Relaxed point defects in Cd4Te2SeS (I-42m)

Each is one defect in a periodic cell, named by the atoms that it adds and removes. Nearby atoms may have rearranged, and its site needn't be the most stable one. Unless it was free, the lattice is the bulk crystal's, which may come from another functional.

One interstitial H atom (Cd24HS6Se6Te12, charge +1), loosely relaxed in HSE06:
49
Lattice="3.1312 -9.3936 -6.211 3.1312 9.3936 -6.211 9.3936 -3.1312 6.211" pbc="T T T"
Te 6.271 -3.151 -9.308
Te 9.431 -0.039 -9.305
Te 6.216 3.132 -9.285
Cd 8.437 2.16 -8.036
Cd 4.539 -1.73 -7.688
Cd 7.763 -4.804 -7.621
Cd 11.034 -1.544 -7.561
Cd 4.772 4.818 -7.573
H 6.664 0.344 -7.025
S 6.251 -6.288 -6.187
Se 9.399 -3.19 -6.244
S 12.546 -0.041 -6.173
S 6.006 -0.27 -6.048
Cd 7.808 -7.821 -4.828
Cd 4.699 -4.77 -4.822
Cd 10.991 -4.776 -4.796
Cd 14.073 -1.6 -4.81
Cd 11.079 1.476 -4.761
Cd 4.624 1.624 -4.753
Cd 7.746 4.837 -4.76
Cd 4.674 7.824 -4.806
Cd 7.865 -1.687 -4.735
Te 9.36 -6.269 -3.097
Te 6.226 -3.191 -3.083
Te 12.501 -3.148 -3.111
Te 3.13 -0.008 -3.091
Te 9.372 0 -3.138
Te 6.283 3.127 -3.124
Te 12.537 3.141 -3.081
Cd 10.856 -7.919 -1.427
Cd 7.987 -4.546 -1.387
Cd 4.677 -1.592 -1.399
Cd 10.932 -1.565 -1.435
Cd 1.615 1.621 -1.419
Cd 7.878 1.602 -1.408
Cd 10.875 4.628 -1.413
Se 12.417 -6.341 0.047
S 3.132 -3.06 0.03
S 9.458 -3.055 0.021
Se 6.291 -0.006 -0.006
Se 12.52 0.052 -0.036
S 9.378 3.122 -0.001
Se 6.43 -6.092 0.148
Cd 10.893 -4.631 1.43
Cd 7.905 -1.583 1.427
Cd 10.911 1.628 1.401
Te 6.284 -3.093 3.119
Te 9.412 0.026 3.114
Se 9.387 -3.137 6.164

One interstitial H atom (Cd24HS6Se6Te12, atomic moments summing to 0.6 μB), relaxed in HSE06:
49
Lattice="3.1312 -9.3936 -6.211 3.1312 9.3936 -6.211 9.3936 -3.1312 6.211" pbc="T T T"
Se 6.261 0.006 -12.411
Te 6.254 -3.104 -9.333
Cd 7.761 -4.738 -7.649
Cd 4.637 -1.576 -7.649
Cd 11.053 -1.545 -7.619
Cd 4.808 4.702 -7.636
Cd 7.854 1.39 -7.518
Se 9.387 -3.136 -6.253
S 6.257 -6.247 -6.219
S 6.068 0.016 -6.235
S 12.535 -0.014 -6.182
H 8.815 0.061 -6.213
Cd 7.839 -1.365 -4.946
Cd 7.782 -7.757 -4.822
Cd 4.786 -4.716 -4.755
Cd 10.984 -4.719 -4.815
Cd 14.097 -1.489 -4.754
Cd 4.649 1.573 -4.781
Cd 11.015 1.559 -4.816
Cd 7.796 4.761 -4.814
Cd 4.76 7.78 -4.83
Te 6.346 -3.019 -3.191
Te 6.313 -9.427 -3.131
Te 9.4 -6.26 -3.111
Te 12.501 -3.104 -3.127
Te 3.102 0.005 -3.087
Te 9.409 0.046 -3.1
Te 6.251 3.151 -3.136
Te 3.256 -6.318 -3.046
Cd 7.873 -4.6 -1.469
Cd 10.886 -7.894 -1.4
Cd 4.689 -1.603 -1.447
Cd 10.907 -1.604 -1.41
Cd 1.59 1.626 -1.398
Cd 7.852 1.636 -1.418
Cd 10.94 4.637 -1.409
Se 12.494 -6.303 0.031
Se 6.292 -6.213 -0.022
S 3.163 -3.119 -0.03
S 9.394 -3.119 -0.01
Se 6.265 0.015 -0.007
Se 12.492 0.047 -0.026
S 9.373 3.157 -0.014
Cd 10.898 -4.643 1.407
Cd 7.885 -1.591 1.403
Cd 10.892 1.65 1.397
Te 9.432 -6.283 3.122
Te 6.303 -3.144 3.095
Te 9.393 0.023 3.101

One interstitial H atom (Cd24HS6Se6Te12, charge -1), relaxed in HSE06:
49
Lattice="3.1312 -9.3936 -6.211 3.1312 9.3936 -6.211 9.3936 -3.1312 6.211" pbc="T T T"
Te 6.248 -3.072 -9.335
Te 6.431 2.999 -9.214
Cd 7.757 -4.73 -7.671
Cd 4.785 4.688 -7.742
Cd 4.637 -1.553 -7.615
Cd 10.945 -1.457 -7.6
Cd 8.047 1.272 -7.378
Se 9.396 -3.177 -6.253
S 6.239 -6.227 -6.241
S 6.065 0.018 -6.227
S 12.548 -0.025 -6.191
Se 3.151 3.191 -6.19
H 9.23 0.132 -6.146
Cd 7.97 -1.251 -5.023
Cd 10.759 1.391 -4.956
Cd 7.786 -7.741 -4.876
Cd 4.731 7.777 -4.905
Cd 10.988 -4.715 -4.785
Cd 4.67 1.533 -4.761
Cd 7.759 4.815 -4.819
Cd 4.763 -4.737 -4.704
Cd 14.107 -1.474 -4.74
Te 6.298 -9.419 -3.264
Te 6.372 -2.976 -3.26
Te 12.43 2.989 -3.177
Te 9.371 -6.251 -3.106
Te 12.497 -3.091 -3.105
Te 3.068 -0.016 -3.082
Te 6.268 3.142 -3.127
Te 9.366 6.296 -3.085
Te 9.38 0.004 -2.934
Cd 7.872 -4.513 -1.489
Cd 4.699 -1.636 -1.476
Cd 10.923 4.62 -1.485
Cd 10.874 -7.875 -1.393
Cd 1.576 1.624 -1.396
Cd 7.854 1.664 -1.351
Cd 10.951 -1.6 -1.312
S 3.119 -3.132 -0.092
Se 12.492 -6.311 0.043
Se 6.283 -6.067 -0.038
S 9.41 -3.13 0.039
Se 6.26 -0.002 -0.01
S 9.391 3.181 0.017
Se 12.474 6.262 -0.034
Cd 7.867 -1.613 1.425
Cd 10.91 1.649 1.403
Cd 10.852 -4.725 1.46
Te 9.385 0.033 3.098
